Relaxed point defects in Mg3N2 (Ia-3)

Each is one defect in a periodic cell, named by the atoms that it adds and removes. Nearby atoms may have rearranged, and its site needn't be the most stable one. Unless it was free, the lattice is the bulk crystal's, which may come from another functional.

Rh in place of one Mg atom (Mg47N32Rh, charge +2, atomic moments summing to 0.8 μB), relaxed in HSE06:
80
Lattice="0 0 -9.9319 0 9.9319 0 9.9319 0 0" pbc="T T T"
N 9.931 0.009 -9.928
N 2.48 2.796 -9.928
Mg 3.598 1.326 -8.966
Mg 6.341 3.66 -8.96
Mg 1.386 6.282 -8.967
Mg 8.55 8.618 -8.962
Mg 6.288 0.967 -8.556
Mg 8.962 1.39 -8.616
Mg 0.972 3.592 -8.615
Mg 8.613 5.937 -8.561
Mg 5.939 6.353 -8.622
Mg 4.005 8.56 -8.62
Mg 1.318 8.958 -8.554
Mg 3.654 4.007 -8.548
N 4.966 2.48 -7.752
N 0.008 7.451 -7.764
N 2.792 0.009 -7.455
N 7.137 4.973 -7.454
N 7.774 0.008 -7.433
N 2.171 4.961 -7.442
N 9.929 2.494 -7.145
N 4.965 7.457 -7.143
Mg 1.305 0.996 -6.441
Mg 8.605 4.016 -6.363
Mg 4.038 1.325 -6.309
Mg 5.932 3.592 -6.28
Mg 3.654 5.937 -6.349
Mg 0.972 6.351 -6.283
Mg 8.94 8.526 -6.308
Mg 6.275 8.968 -6.348
Mg 8.535 1.354 -5.959
Mg 1.334 3.675 -5.943
Mg 6.345 6.288 -5.942
Mg 3.58 8.604 -5.944
N 4.95 0.003 -4.96
N 7.451 2.795 -4.966
N 4.952 4.958 -4.966
N 9.929 4.969 -4.964
N 2.474 7.15 -4.965
N 7.469 7.785 -4.968
N 0.075 0.07 -4.938
N 2.398 2.116 -4.932
Mg 6.35 1.318 -4.001
Mg 3.586 3.67 -3.964
Mg 8.554 6.286 -4.008
Mg 1.383 8.59 -3.992
Rh 0.95 1.408 -3.664
Mg 8.943 3.607 -3.693
Mg 3.991 6.356 -3.661
Mg 5.931 8.557 -3.657
Mg 3.678 0.975 -3.58
Mg 6.273 3.993 -3.589
Mg 1.314 5.937 -3.586
Mg 8.606 8.948 -3.552
N 4.948 2.479 -2.801
N 9.93 7.464 -2.801
N 7.14 0.006 -2.49
N 2.106 0.065 -2.506
N 7.774 4.95 -2.488
N 2.79 4.968 -2.487
N 0.081 2.408 -2.245
N 4.955 7.465 -2.185
Mg 6.28 5.938 -1.384
Mg 3.664 8.963 -1.366
Mg 8.59 0.911 -1.343
Mg 5.931 1.386 -1.326
Mg 4.009 3.589 -1.305
Mg 1.367 4.038 -1.342
Mg 8.96 6.35 -1.325
Mg 0.92 8.538 -1.293
Mg 3.59 6.288 -0.977
Mg 6.346 8.618 -0.976
Mg 1.391 1.307 -0.901
Mg 8.505 3.692 -0.945
N 4.962 0.013 -0.013
N 7.464 2.178 -0.018
N 0.002 4.95 -0.024
N 4.966 4.971 -0.005
N 7.457 7.145 -0.015
N 2.473 7.783 -0.031

Rh in place of one Mg atom (Mg47N32Rh, charge +1, atomic moments summing to 1.7 μB), relaxed in HSE06:
80
Lattice="0 0 -9.9319 0 9.9319 0 9.9319 0 0" pbc="T T T"
N 2.493 7.749 -9.93
N 4.977 9.929 -9.93
Mg 3.589 1.312 -8.974
Mg 6.347 3.655 -8.963
Mg 1.389 6.273 -8.955
Mg 8.561 8.617 -8.962
Mg 6.289 0.966 -8.554
Mg 8.967 1.383 -8.626
Mg 0.973 3.581 -8.624
Mg 3.652 3.994 -8.55
Mg 8.618 5.937 -8.558
Mg 5.94 6.347 -8.619
Mg 4.008 8.551 -8.613
Mg 1.324 8.952 -8.564
N 4.962 2.476 -7.751
N 0.009 7.453 -7.756
N 2.791 0.004 -7.453
N 7.138 4.972 -7.453
N 7.774 0.007 -7.437
N 2.173 4.952 -7.44
N 9.926 2.491 -7.155
N 4.969 7.452 -7.137
Mg 1.306 0.993 -6.435
Mg 8.603 4.011 -6.36
Mg 4.025 1.331 -6.298
Mg 5.931 3.591 -6.282
Mg 3.65 5.933 -6.346
Mg 0.973 6.353 -6.278
Mg 8.951 8.54 -6.297
Mg 6.282 8.968 -6.344
Mg 8.547 1.351 -5.945
Mg 1.329 3.667 -5.933
Mg 6.345 6.286 -5.939
Mg 3.584 8.606 -5.939
N 0.055 0.043 -4.955
N 4.952 -0.001 -4.961
N 2.423 2.141 -4.95
N 7.436 2.794 -4.972
N 4.952 4.957 -4.966
N 9.921 4.983 -4.974
N 2.477 7.152 -4.963
N 7.468 7.781 -4.966
Mg 6.333 1.317 -4
Mg 3.583 3.665 -3.967
Mg 8.552 6.285 -3.999
Mg 1.407 8.631 -3.969
Rh 0.868 1.494 -3.757
Mg 8.959 3.591 -3.692
Mg 3.991 6.353 -3.654
Mg 5.935 8.555 -3.652
Mg 3.629 0.956 -3.569
Mg 6.275 3.992 -3.589
Mg 1.311 5.949 -3.588
Mg 8.618 8.948 -3.551
N 4.946 2.475 -2.798
N 0 7.459 -2.792
N 7.145 0.003 -2.488
N 2.784 4.968 -2.485
N 7.764 4.96 -2.492
N 2.203 9.889 -2.46
N 0.026 2.473 -2.198
N 4.976 7.444 -2.179
Mg 8.608 0.931 -1.355
Mg 1.343 4.023 -1.352
Mg 6.284 5.933 -1.383
Mg 3.681 8.938 -1.361
Mg 5.932 1.376 -1.324
Mg 4.001 3.582 -1.309
Mg 8.961 6.351 -1.319
Mg 0.972 8.532 -1.301
Mg 1.403 1.296 -1.007
Mg 8.529 3.675 -0.972
Mg 3.595 6.273 -0.968
Mg 6.358 8.612 -0.972
N 0.009 0.001 -0.006
N 7.459 2.177 -0.015
N 2.481 2.784 -0.009
N 0.003 4.958 -0.012
N 4.97 4.96 -0.002
N 7.457 7.141 -0.004

Rh in place of one Mg atom (Mg47N32Rh, atomic moments summing to 0.9 μB), relaxed in HSE06:
80
Lattice="0 0 -9.9319 0 9.9319 0 9.9319 0 0" pbc="T T T"
N 7.463 7.133 -9.929
N 2.519 7.707 -9.882
N 5.006 9.909 -9.905
Mg 3.586 1.298 -8.985
Mg 6.346 3.648 -8.967
Mg 8.568 8.616 -8.96
Mg 1.391 6.259 -8.939
Mg 8.97 1.377 -8.633
Mg 0.974 3.57 -8.633
Mg 8.619 5.936 -8.559
Mg 5.938 6.343 -8.617
Mg 4.013 8.543 -8.592
Mg 1.33 8.944 -8.562
Mg 6.294 0.967 -8.548
Mg 3.648 3.983 -8.55
N 4.959 2.474 -7.757
N 0.004 7.452 -7.755
N 2.791 0.003 -7.454
N 7.129 4.975 -7.459
N 7.772 0.01 -7.439
N 2.17 4.945 -7.436
N 9.912 2.502 -7.184
N 4.974 7.449 -7.127
Mg 1.303 1.001 -6.431
Mg 8.59 4.017 -6.37
Mg 4.005 1.347 -6.289
Mg 5.917 3.596 -6.286
Mg 3.641 5.936 -6.34
Mg 0.968 6.363 -6.274
Mg 8.963 8.567 -6.292
Mg 6.285 8.976 -6.339
Mg 8.575 1.372 -5.92
Mg 1.294 3.652 -5.915
Mg 6.343 6.291 -5.935
Mg 3.582 8.612 -5.93
N 0.047 0.044 -4.98
N 4.944 -0.001 -4.963
N 2.43 2.153 -4.982
N 7.402 2.805 -4.988
N 4.946 4.965 -4.966
N 9.9 5.018 -4.992
N 2.475 7.165 -4.958
N 7.465 7.787 -4.965
Mg 6.304 1.322 -4.009
Mg 3.573 3.657 -3.982
Mg 8.547 6.294 -3.995
Mg 1.428 8.7 -3.935
Rh 0.762 1.622 -3.83
Mg 8.971 3.576 -3.723
Mg 6.273 3.995 -3.594
Mg 1.303 5.977 -3.592
Mg 3.987 6.356 -3.647
Mg 5.935 8.56 -3.647
Mg 8.634 8.968 -3.561
Mg 3.56 0.945 -3.547
N 4.938 2.475 -2.796
N 9.93 7.469 -2.783
N 7.146 0.007 -2.49
N 2.775 4.97 -2.488
N 7.761 4.964 -2.497
N 2.3 9.789 -2.382
N 0.003 2.489 -2.18
N 5.006 7.419 -2.17
Mg 8.625 0.936 -1.362
Mg 1.331 4.01 -1.363
Mg 6.292 5.923 -1.38
Mg 5.931 1.366 -1.323
Mg 3.996 3.575 -1.314
Mg 8.968 6.355 -1.318
Mg 1.032 8.513 -1.294
Mg 3.726 8.897 -1.327
Mg 1.43 1.267 -1.093
Mg 8.533 3.67 -0.992
Mg 3.599 6.254 -0.958
Mg 6.384 8.606 -0.968
N 7.456 2.178 -0.02
N 2.482 2.775 -0.023
N 4.972 4.949 -0.001
N 0.003 4.959 -0.011
N 0.016 9.919 -0.012

Rh in place of one Mg atom (Mg47N32Rh, charge -1), loosely relaxed in HSE06:
80
Lattice="0 0 -9.9319 0 9.9319 0 9.9319 0 0" pbc="T T T"
N 0 0.001 -9.894
N 7.434 2.168 -9.926
N 2.491 2.793 -9.921
N 4.964 4.969 -9.928
N 9.928 4.976 -9.904
Mg 3.58 1.308 -8.959
Mg 6.341 3.642 -8.961
Mg 1.371 6.296 -8.958
Mg 8.554 8.615 -8.957
Mg 6.281 0.966 -8.568
Mg 8.963 1.374 -8.61
Mg 0.971 3.586 -8.602
Mg 5.939 6.341 -8.618
Mg 3.982 8.552 -8.624
Mg 3.656 3.992 -8.542
Mg 8.62 5.935 -8.544
Mg 1.301 8.982 -8.519
N 4.996 2.484 -7.784
N 9.923 7.432 -7.758
N 2.183 4.985 -7.462
N 7.733 9.911 -7.452
N 7.15 4.958 -7.445
N 2.807 9.927 -7.446
N 4.965 7.441 -7.154
N 0.004 2.481 -7.13
Mg 4.055 1.373 -6.319
Mg 5.94 3.579 -6.271
Mg 8.625 3.972 -6.337
Mg 3.662 5.932 -6.338
Mg 0.978 6.347 -6.28
Mg 8.934 8.497 -6.286
Mg 6.266 8.957 -6.332
Mg 1.379 1.002 -6.219
Mg 8.59 1.271 -5.943
Mg 1.402 3.657 -5.927
Mg 6.351 6.277 -5.935
Mg 3.58 8.612 -5.943
N 2.665 2.291 -5.138
N 0.039 9.778 -5.085
N 0 4.977 -4.973
N 5.01 4.985 -4.951
N 2.496 7.122 -4.962
N 7.432 7.744 -4.953
N 4.939 9.913 -4.963
N 7.477 2.744 -4.942
Mg 6.288 1.293 -3.984
Mg 3.623 3.677 -4.018
Mg 8.55 6.283 -3.983
Mg 1.37 8.584 -4.01
Mg 3.471 1.054 -3.663
Mg 9.026 3.604 -3.64
Mg 6.31 3.971 -3.572
Mg 1.317 5.926 -3.579
Mg 4.001 6.347 -3.646
Mg 5.926 8.553 -3.649
Mg 8.642 8.979 -3.556
Rh 0.456 1.075 -3.387
N 4.951 2.486 -2.781
N 9.927 7.407 -2.776
N 2.796 4.973 -2.474
N 7.755 4.964 -2.465
N 2.128 9.906 -2.504
N 7.089 9.915 -2.474
N 4.956 7.45 -2.171
N 9.927 2.572 -2.053
Mg 8.623 0.94 -1.387
Mg 6.271 5.936 -1.378
Mg 3.627 8.971 -1.401
Mg 5.921 1.37 -1.319
Mg 3.99 3.589 -1.318
Mg 1.322 4.025 -1.347
Mg 8.964 6.33 -1.3
Mg 0.923 8.579 -1.323
Mg 1.371 1.333 -0.97
Mg 3.584 6.291 -0.969
Mg 6.323 8.618 -0.968
Mg 8.551 3.643 -0.939
N 7.441 7.144 -0.001
N 2.472 7.764 -0.009
N 4.944 9.928 -0.008

Rh in place of one Mg atom (Mg47N32Rh, charge -2, atomic moments summing to 0.8 μB), loosely relaxed in HSE06:
80
Lattice="0 0 -9.9319 0 9.9319 0 9.9319 0 0" pbc="T T T"
N 7.424 2.169 -9.924
N 2.496 2.792 -9.921
N 4.96 4.967 -9.918
N 9.922 4.984 -9.892
N 7.436 7.137 -9.924
N 2.483 7.745 -9.911
N 0.001 9.924 -9.902
N 4.958 9.914 -9.915
Mg 3.571 1.299 -8.967
Mg 6.336 3.641 -8.96
Mg 8.554 8.616 -8.969
Mg 1.369 6.289 -8.946
Mg 6.28 0.965 -8.561
Mg 8.961 1.368 -8.614
Mg 0.966 3.578 -8.606
Mg 5.932 6.341 -8.611
Mg 3.98 8.548 -8.608
Mg 3.646 3.985 -8.538
Mg 8.613 5.933 -8.539
Mg 1.298 8.983 -8.514
N 4.988 2.484 -7.788
N 9.918 7.423 -7.765
N 2.177 4.98 -7.451
N 7.723 9.905 -7.457
N 7.134 4.963 -7.444
N 2.81 9.926 -7.443
N 9.929 2.486 -7.137
N 4.957 7.436 -7.144
Mg 4.058 1.369 -6.318
Mg 5.917 3.58 -6.269
Mg 8.604 3.968 -6.333
Mg 3.649 5.93 -6.327
Mg 0.965 6.352 -6.269
Mg 8.916 8.486 -6.305
Mg 6.263 8.957 -6.33
Mg 1.378 0.995 -6.213
Mg 8.621 1.275 -5.893
Mg 1.379 3.643 -5.909
Mg 6.341 6.279 -5.927
Mg 3.571 8.613 -5.93
N 0.049 9.725 -5.155
N 2.679 2.292 -5.141
N 7.421 2.764 -4.972
N 9.92 4.978 -4.971
N 2.49 7.125 -4.952
N 4.94 9.908 -4.966
N 4.995 4.995 -4.946
N 7.423 7.741 -4.949
Mg 6.279 1.299 -3.985
Mg 3.622 3.674 -4.012
Mg 8.545 6.275 -3.972
Mg 1.377 8.626 -3.988
Mg 3.458 1.041 -3.644
Mg 9.045 3.524 -3.646
Mg 6.311 3.977 -3.579
Mg 1.307 5.933 -3.573
Mg 3.993 6.352 -3.636
Mg 5.921 8.551 -3.638
Mg 8.652 9.009 -3.565
Rh 0.374 1.135 -3.496
N 4.95 2.493 -2.771
N 9.928 7.411 -2.764
N 2.792 4.976 -2.469
N 7.742 4.972 -2.465
N 2.216 9.863 -2.457
N 7.06 9.907 -2.466
N 4.967 7.428 -2.156
N 9.919 2.606 -2.002
Mg 8.64 0.956 -1.433
Mg 6.27 5.928 -1.373
Mg 3.661 8.952 -1.378
Mg 5.917 1.36 -1.313
Mg 3.986 3.587 -1.31
Mg 1.311 4.027 -1.341
Mg 8.962 6.335 -1.296
Mg 0.957 8.588 -1.324
Mg 1.377 1.338 -1.056
Mg 3.581 6.281 -0.956
Mg 6.334 8.613 -0.961
Mg 8.54 3.654 -0.944

Rh in place of one Mg atom (Mg47N32Rh, charge -3), loosely relaxed in HSE06:
80
Lattice="0 0 -9.9319 0 9.9319 0 9.9319 0 0" pbc="T T T"
N 0.006 4.988 -9.9
N 4.974 4.968 -9.92
N 7.452 7.13 -9.925
N 2.513 7.725 -9.885
N 0.019 9.918 -9.911
N 4.992 9.902 -9.894
Mg 3.584 1.296 -8.983
Mg 6.353 3.645 -8.972
Mg 8.57 8.618 -8.979
Mg 1.381 6.284 -8.939
Mg 6.301 0.97 -8.559
Mg 8.974 1.366 -8.612
Mg 0.978 3.573 -8.62
Mg 5.942 6.347 -8.612
Mg 4 8.55 -8.593
Mg 3.653 3.984 -8.547
Mg 8.626 5.934 -8.546
Mg 1.314 8.984 -8.511
N 4.992 2.49 -7.81
N 9.928 7.421 -7.775
N 2.834 0.001 -7.451
N 2.187 4.978 -7.451
N 7.134 4.982 -7.46
N 7.739 9.905 -7.461
N 0.006 2.501 -7.156
N 4.969 7.44 -7.139
Mg 4.084 1.374 -6.323
Mg 5.891 3.607 -6.29
Mg 8.589 3.973 -6.346
Mg 3.648 5.94 -6.325
Mg 0.971 6.364 -6.266
Mg 8.932 8.501 -6.32
Mg 6.282 8.966 -6.33
Mg 1.402 1 -6.223
Mg 1.362 3.635 -5.896
Mg 6.351 6.293 -5.928
Mg 3.577 8.622 -5.923
Mg 8.678 1.317 -5.796
N 2.707 2.304 -5.155
N 0.117 9.69 -5.199
N 7.346 2.816 -5.026
N 4.99 5.022 -4.953
N 9.916 4.991 -4.986
N 4.956 9.91 -4.972
N 2.501 7.131 -4.95
N 7.439 7.75 -4.949
Mg 6.3 1.314 -3.994
Mg 3.635 3.682 -4.018
Mg 8.559 6.274 -3.97
Mg 1.409 8.658 -3.961
Mg 9.048 3.429 -3.696
Mg 3.452 1.031 -3.636
Rh 0.326 1.186 -3.613
Mg 6.314 3.996 -3.602
Mg 1.312 5.938 -3.581
Mg 3.998 6.363 -3.634
Mg 5.932 8.556 -3.632
Mg 8.68 9.05 -3.586
N 4.961 2.501 -2.771
N 0.015 7.414 -2.756
N 2.804 4.982 -2.471
N 7.749 4.97 -2.471
N 7.05 9.897 -2.457
N 2.309 9.811 -2.408
N 4.995 7.409 -2.148
N 0.019 2.612 -2.012
Mg 8.674 0.963 -1.492
Mg 1.323 4.024 -1.354
Mg 6.287 5.92 -1.376
Mg 5.931 1.353 -1.317
Mg 4.002 3.588 -1.314
Mg 8.974 6.336 -1.302
Mg 1.003 8.581 -1.316
Mg 3.719 8.926 -1.346
Mg 1.405 1.326 -1.131
Mg 8.562 3.65 -0.968
Mg 3.595 6.272 -0.951
Mg 6.366 8.608 -0.958
N 7.438 2.174 -0.003
N 2.514 2.792 -0.003

Mn in place of one Mg atom (Mg47MnN32, charge +3, atomic moments summing to 1.9 μB), loosely relaxed in r2SCAN:
80
Lattice="0 0 -9.9319 0 9.9319 0 9.9319 0 0" pbc="T T T"
Mg 3.593 1.332 -8.969
Mg 6.334 3.659 -8.953
Mg 1.392 6.279 -8.972
Mg 8.553 8.621 -8.986
Mg 6.298 0.963 -8.56
Mg 8.981 1.391 -8.619
Mg 0.974 3.578 -8.611
Mg 3.65 4.009 -8.551
Mg 8.609 5.937 -8.565
Mg 5.936 6.357 -8.625
Mg 4.007 8.558 -8.618
Mg 1.319 8.97 -8.55
N 4.968 2.477 -7.763
N 0.011 7.454 -7.778
N 7.131 4.976 -7.461
N 2.785 0.022 -7.429
N 7.797 0.004 -7.424
N 2.164 4.948 -7.441
N 0.009 2.475 -7.122
N 4.963 7.462 -7.137
Mg 1.306 0.998 -6.396
Mg 8.597 4.023 -6.37
Mg 3.651 5.928 -6.356
Mg 6.271 8.969 -6.351
Mg 4.085 1.299 -6.337
Mg 5.928 3.593 -6.281
Mg 0.971 6.344 -6.293
Mg 8.883 8.46 -6.342
Mg 8.521 1.368 -5.946
Mg 1.315 3.682 -5.923
Mg 6.34 6.285 -5.945
Mg 3.577 8.598 -5.94
N 4.956 0.008 -4.965
N 7.442 2.805 -4.975
N 4.947 4.957 -4.969
N 9.922 4.975 -4.974
N 2.471 7.137 -4.975
N 7.47 7.786 -4.964
N 0.094 0.192 -4.744
N 2.287 2.113 -4.749
Mg 6.374 1.322 -4
Mg 8.555 6.27 -4.012
Mg 1.383 8.539 -3.995
Mg 3.585 3.687 -3.939
Mg 8.965 3.571 -3.72
Mg 3.992 6.359 -3.664
Mg 5.929 8.557 -3.657
Mg 3.746 0.975 -3.57
Mn 1.066 1.286 -3.632
Mg 6.281 3.996 -3.597
Mg 1.311 5.916 -3.593
Mg 8.59 8.936 -3.521
N 4.959 2.486 -2.806
N 0.005 7.461 -2.807
N 2.092 0.101 -2.596
N 7.128 0.008 -2.487
N 7.786 4.935 -2.489
N 2.796 4.979 -2.484
N 0.17 2.289 -2.439
N 4.95 7.47 -2.187
Mg 8.594 0.914 -1.372
Mg 1.372 4.041 -1.36
Mg 6.276 5.942 -1.392
Mg 3.672 8.948 -1.366
Mg 5.933 1.388 -1.326
Mg 4.016 3.593 -1.305
Mg 8.962 6.348 -1.335
Mg 0.906 8.514 -1.283
Mg 3.591 6.288 -0.977
Mg 6.346 8.617 -0.978
Mg 1.403 1.302 -0.913
Mg 8.438 3.745 -0.902
N 0.011 0.019 -0.02
N 4.956 0.014 -0.012
N 7.477 2.172 -0.021
N 2.471 2.793 -0.016
N 0 4.937 -0.031
N 4.966 4.969 -0.006
N 7.462 7.141 -0.023
N 2.469 7.798 -0.036

Mn in place of one Mg atom (Mg47MnN32, charge +1, atomic moments summing to 3.7 μB), loosely relaxed in r2SCAN:
80
Lattice="0 0 -9.9319 0 9.9319 0 9.9319 0 0" pbc="T T T"
Mg 3.589 1.317 -8.971
Mg 6.346 3.658 -8.967
Mg 1.391 6.277 -8.963
Mg 8.558 8.619 -8.967
Mg 6.285 0.968 -8.551
Mg 8.972 1.385 -8.622
Mg 0.972 3.581 -8.618
Mg 8.618 5.937 -8.557
Mg 5.938 6.351 -8.62
Mg 4.009 8.552 -8.62
Mg 1.322 8.961 -8.563
Mg 3.653 3.998 -8.549
N 4.96 2.477 -7.753
N 0.011 7.455 -7.763
N 2.793 0.004 -7.451
N 7.135 4.972 -7.457
N 7.776 0.007 -7.438
N 2.17 4.955 -7.442
N 9.928 2.487 -7.141
N 4.967 7.453 -7.136
Mg 1.306 0.979 -6.406
Mg 8.605 4.015 -6.364
Mg 4.015 1.339 -6.295
Mg 5.931 3.588 -6.283
Mg 3.652 5.928 -6.347
Mg 0.968 6.347 -6.283
Mg 8.954 8.54 -6.298
Mg 6.283 8.969 -6.348
Mg 8.54 1.348 -5.941
Mg 1.337 3.661 -5.933
Mg 6.345 6.284 -5.942
Mg 3.583 8.608 -5.94
N 4.953 0.002 -4.963
N 7.442 2.8 -4.971
N 4.954 4.955 -4.966
N 9.926 4.971 -4.972
N 2.478 7.142 -4.97
N 7.466 7.777 -4.97
N 0.051 0.066 -4.923
N 2.376 2.129 -4.903
Mg 6.339 1.318 -4.003
Mg 3.571 3.659 -3.968
Mg 8.556 6.28 -4.001
Mg 1.41 8.616 -3.979
Mn 0.915 1.412 -3.708
Mg 8.965 3.583 -3.685
Mg 3.995 6.35 -3.657
Mg 5.936 8.553 -3.653
Mg 3.648 0.955 -3.565
Mg 6.279 3.994 -3.588
Mg 1.313 5.94 -3.588
Mg 8.613 8.951 -3.555
N 4.95 2.478 -2.802
N 0.005 7.459 -2.802
N 2.164 0 -2.488
N 7.138 0.006 -2.489
N 2.792 4.968 -2.485
N 7.769 4.959 -2.487
N 0.058 2.444 -2.239
N 4.969 7.449 -2.179
Mg 8.609 0.939 -1.367
Mg 1.34 4.016 -1.367
Mg 6.284 5.936 -1.385
Mg 3.661 8.951 -1.376
Mg 5.936 1.381 -1.323
Mg 4.004 3.583 -1.308
Mg 8.967 6.354 -1.322
Mg 0.964 8.541 -1.307
Mg 1.408 1.301 -0.985
Mg 8.53 3.677 -0.967
Mg 3.592 6.28 -0.971
Mg 6.351 8.613 -0.973
N 0.007 0.008 -0.009
N 4.972 0.003 -0.003
N 7.463 2.177 -0.011
N 2.48 2.793 -0.007
N 0.003 4.959 -0.012
N 4.967 4.965 -0.003
N 7.458 7.139 -0.005
N 2.488 7.762 -0.004

Mn in place of one Mg atom (Mg47MnN32, charge -1, atomic moments summing to 3.9 μB), loosely relaxed in r2SCAN:
80
Lattice="0 0 -9.9319 0 9.9319 0 9.9319 0 0" pbc="T T T"
N 0.013 0.011 -9.896
N 2.497 2.797 -9.93
N 0.001 4.97 -9.925
N 4.964 9.928 -9.929
Mg 3.59 1.312 -8.965
Mg 6.349 3.65 -8.966
Mg 1.377 6.289 -8.961
Mg 8.563 8.624 -8.96
Mg 6.286 0.971 -8.565
Mg 8.967 1.379 -8.622
Mg 0.979 3.592 -8.616
Mg 3.663 3.997 -8.552
Mg 8.626 5.941 -8.558
Mg 5.947 6.345 -8.621
Mg 3.991 8.558 -8.623
Mg 1.315 8.972 -8.54
N 4.985 2.487 -7.776
N 9.93 7.443 -7.754
N 2.803 0.001 -7.455
N 2.186 4.977 -7.459
N 7.153 4.971 -7.455
N 7.747 9.929 -7.451
N 0.002 2.492 -7.15
N 4.971 7.449 -7.154
Mg 8.624 3.991 -6.353
Mg 1.359 1.003 -6.305
Mg 4.03 1.379 -6.303
Mg 5.939 3.593 -6.286
Mg 3.661 5.94 -6.348
Mg 0.978 6.345 -6.285
Mg 8.949 8.538 -6.286
Mg 6.276 8.968 -6.341
Mg 8.578 1.312 -5.938
Mg 1.379 3.649 -5.925
Mg 6.35 6.286 -5.941
Mg 3.588 8.625 -5.947
N 2.577 2.227 -5.061
N 0.03 9.867 -5.054
N 7.442 2.783 -4.974
N 4.985 4.981 -4.968
N 9.929 4.981 -4.982
N 2.497 7.139 -4.97
N 7.45 7.759 -4.962
N 4.957 9.927 -4.973
Mg 6.31 1.311 -3.993
Mg 3.603 3.662 -4.012
Mg 8.56 6.288 -3.989
Mg 1.39 8.608 -3.99
Mg 8.997 3.579 -3.67
Mg 4.002 6.344 -3.652
Mg 5.932 8.561 -3.651
Mg 3.556 1.017 -3.63
Mg 6.294 3.99 -3.59
Mg 1.32 5.931 -3.592
Mn 0.58 1.206 -3.53
Mg 8.646 8.992 -3.54
N 4.961 2.494 -2.789
N 0.017 7.411 -2.786
N 2.797 4.971 -2.486
N 7.758 4.965 -2.483
N 2.192 9.919 -2.481
N 7.079 9.924 -2.478
N 4.969 7.44 -2.175
N 0.013 2.549 -2.129
Mg 8.639 0.933 -1.418
Mg 1.327 4.014 -1.369
Mg 6.284 5.938 -1.388
Mg 3.655 8.962 -1.391
Mg 5.93 1.37 -1.324
Mg 3.999 3.595 -1.323
Mg 8.972 6.335 -1.317
Mg 0.942 8.596 -1.332
Mg 1.388 1.326 -0.989
Mg 8.557 3.645 -0.977
Mg 3.59 6.286 -0.977
Mg 6.337 8.618 -0.974
N 7.449 2.176 -0.007
N 4.973 4.972 -0.003
N 7.454 7.146 -0.005
N 2.481 7.754 -0.004

Mn in place of one Mg atom (Mg47MnN32, charge +5), relaxed in r2SCAN:
80
Lattice="0 0 -9.9319 0 9.9319 0 9.9319 0 0" pbc="T T T"
Mg 3.602 1.34 -8.976
Mg 1.392 6.278 -8.961
Mg 8.552 8.618 -9.005
Mg 6.324 3.661 -8.942
Mg 6.305 0.967 -8.578
Mg 8.982 1.391 -8.625
Mg 0.977 3.583 -8.609
Mg 8.609 5.943 -8.572
Mg 5.939 6.358 -8.629
Mg 4.011 8.558 -8.612
Mg 3.659 4.014 -8.546
Mg 1.326 8.964 -8.542
N 4.976 2.475 -7.77
N 0.013 7.458 -7.784
N 7.137 4.982 -7.462
N 2.784 0.031 -7.418
N 2.165 4.946 -7.439
N 7.794 9.924 -7.433
N 0.016 2.466 -7.109
N 4.961 7.464 -7.139
Mg 1.313 1.007 -6.421
Mg 4.15 1.262 -6.381
Mg 8.59 4.034 -6.37
Mg 3.654 5.93 -6.358
Mg 8.821 8.396 -6.386
Mg 6.257 8.961 -6.355
Mg 5.923 3.604 -6.285
Mg 0.979 6.357 -6.296
Mg 8.48 1.375 -5.989
Mg 1.305 3.714 -5.941
Mg 6.329 6.282 -5.949
Mg 3.575 8.589 -5.942
N 4.946 0.012 -4.962
N 7.445 2.8 -4.977
N 4.945 4.96 -4.964
N 9.922 4.975 -4.975
N 2.468 7.14 -4.974
N 7.464 7.785 -4.958
N 0.123 0.268 -4.659
N 2.21 2.122 -4.662
Mg 6.386 1.326 -3.997
Mg 8.551 6.264 -4.018
Mg 1.389 8.507 -3.989
Mg 3.606 3.717 -3.923
Mg 8.952 3.581 -3.736
Mg 3.989 6.366 -3.661
Mg 5.918 8.558 -3.657
Mg 3.788 0.972 -3.56
Mn 1.118 1.24 -3.628
Mg 6.284 4 -3.603
Mg 1.312 5.901 -3.599
Mg 8.56 8.911 -3.504
N 4.951 2.487 -2.809
N 0.009 7.477 -2.81
N 2.08 0.13 -2.625
N 7.127 0.015 -2.49
N 0.225 2.215 -2.548
N 7.795 4.93 -2.494
N 2.789 4.977 -2.481
N 4.946 7.475 -2.19
Mg 8.566 0.904 -1.351
Mg 6.272 5.945 -1.397
Mg 5.928 1.393 -1.322
Mg 4.02 3.597 -1.299
Mg 1.391 4.088 -1.316
Mg 8.953 6.344 -1.338
Mg 3.693 8.919 -1.332
Mg 0.893 8.473 -1.245
Mg 3.599 6.283 -0.976
Mg 6.343 8.616 -0.981
Mg 1.409 1.304 -0.885
Mg 8.411 3.774 -0.876
N 0.018 0.026 -0.038
N 4.952 0.017 -0.015
N 7.485 2.178 -0.023
N 2.464 2.793 -0.021
N -0.001 4.939 -0.028
N 4.968 4.969 -0.009
N 7.464 7.144 -0.037
N 2.47 7.796 -0.032
